Relaxed structures: Pm-3m HoHg(110) on P4/mmm MnPt(110)

3 cells of HoHg(110) on 4 of MnPt(110), with [001] along [001]; the film is strained by +2.9% and −0.3% in the plane and −0.6% along its normal. The learned potential PET-MAD placed the film on the substrate, for up to three pairs of terminations. DFT then relaxed up to 6 Å on each side of the interface, with the rest of the substrate held and the rest of the film rigid, and the same atoms of each slab alone.

The interface (15 Hg, 15 Ho, 24 Mn and 24 Pt atoms), relaxed in r2SCAN+rVV10:
78
Lattice="3.6488 0 0 0 15.9837 0 0 0 36" pbc="T T F"
Pt 1.824 0 6.545
Mn 0 1.998 6.545
Pt 1.824 3.996 6.545
Mn 0 5.994 6.545
Pt 1.824 7.992 6.545
Mn 0 9.99 6.545
Pt 1.824 11.988 6.545
Mn 0 13.986 6.545
Mn 0 0 8.543
Pt 1.824 1.998 8.543
Mn 0 3.996 8.543
Pt 1.824 5.994 8.543
Mn 0 7.992 8.543
Pt 1.824 9.99 8.543
Mn 0 11.988 8.543
Pt 1.824 13.986 8.543
Pt 1.824 0 10.541
Mn 0 1.998 10.541
Pt 1.824 3.996 10.541
Mn 0 5.994 10.541
Pt 1.824 7.992 10.541
Mn 0 9.99 10.541
Pt 1.824 11.988 10.541
Mn 0 13.986 10.541
Pt 1.826 5.977 12.54
Mn 3.643 7.979 12.53
Pt 1.808 9.991 12.507
Mn 3.643 12.002 12.531
Pt 1.827 14.004 12.54
Mn 0.013 0.007 12.554
Pt 1.84 1.999 12.555
Mn 0.013 3.99 12.554
Pt 1.857 0.003 14.543
Pt 1.855 3.996 14.543
Pt 1.813 7.967 14.492
Mn 3.609 9.992 14.467
Pt 1.814 12.017 14.493
Mn 0.04 2 14.608
Mn 0.005 5.994 14.603
Mn 0.008 13.99 14.605
Pt 1.76 9.992 16.36
Mn 0.061 0.011 16.53
Mn 0.06 3.991 16.532
Mn 3.62 8.044 16.514
Mn 3.624 11.942 16.514
Pt 1.911 1.998 16.615
Pt 1.83 5.984 16.597
Pt 1.835 14.003 16.602
Hg 0.171 2.017 18.872
Ho 2.022 4.498 18.948
Ho 2.42 10.007 18.892
Ho 2.019 15.519 18.945
Hg 0.313 7.093 19.022
Hg 0.3 12.928 19.013
Ho 2.102 2.022 21.503
Hg 0.296 4.766 21.539
Ho 2.138 7.368 21.479
Hg 0.409 10.016 21.523
Ho 2.131 12.662 21.474
Hg 0.293 15.263 21.538
Hg 0.316 2.022 24.036
Ho 2.141 4.686 24.036
Hg 0.316 7.35 24.036
Ho 2.141 10.014 24.036
Hg 0.316 12.678 24.036
Ho 2.141 15.342 24.036
Ho 2.146 2.017 26.657
Hg 0.311 4.681 26.659
Ho 2.146 7.345 26.657
Hg 0.311 10.009 26.659
Ho 2.146 12.673 26.657
Hg 0.311 15.337 26.659
Ho 2.139 4.678 29.236
Ho 2.139 10.005 29.236
Ho 2.139 15.333 29.236
Hg 0.312 2.014 29.285
Hg 0.312 7.342 29.285
Hg 0.312 12.67 29.285

The strained slab of Pm-3m HoHg(110) alone (15 Hg and 15 Ho atoms), relaxed in r2SCAN+rVV10:
30
Lattice="3.6488 0 0 0 15.9837 0 0 0 24" pbc="T T F"
Ho 2.203 4.689 6.949
Ho 2.202 10.017 6.949
Ho 2.203 15.345 6.949
Hg 0.378 2.026 6.956
Hg 0.378 7.354 6.956
Hg 0.378 12.682 6.956
Hg 0.378 4.689 9.423
Hg 0.378 10.017 9.424
Hg 0.379 15.345 9.424
Ho 2.202 2.026 9.469
Ho 2.202 7.353 9.469
Ho 2.202 12.681 9.469
Hg 0.378 2.028 12.005
Ho 2.202 4.692 12.005
Hg 0.378 7.356 12.005
Ho 2.202 10.02 12.005
Hg 0.378 12.684 12.005
Ho 2.202 15.348 12.005
Ho 2.208 2.023 14.626
Hg 0.372 4.688 14.627
Ho 2.208 7.351 14.626
Hg 0.372 10.015 14.627
Ho 2.208 12.679 14.626
Hg 0.372 15.343 14.627
Ho 2.201 4.684 17.205
Ho 2.201 10.011 17.205
Ho 2.201 15.339 17.205
Hg 0.374 2.021 17.254
Hg 0.374 7.348 17.254
Hg 0.374 12.676 17.254
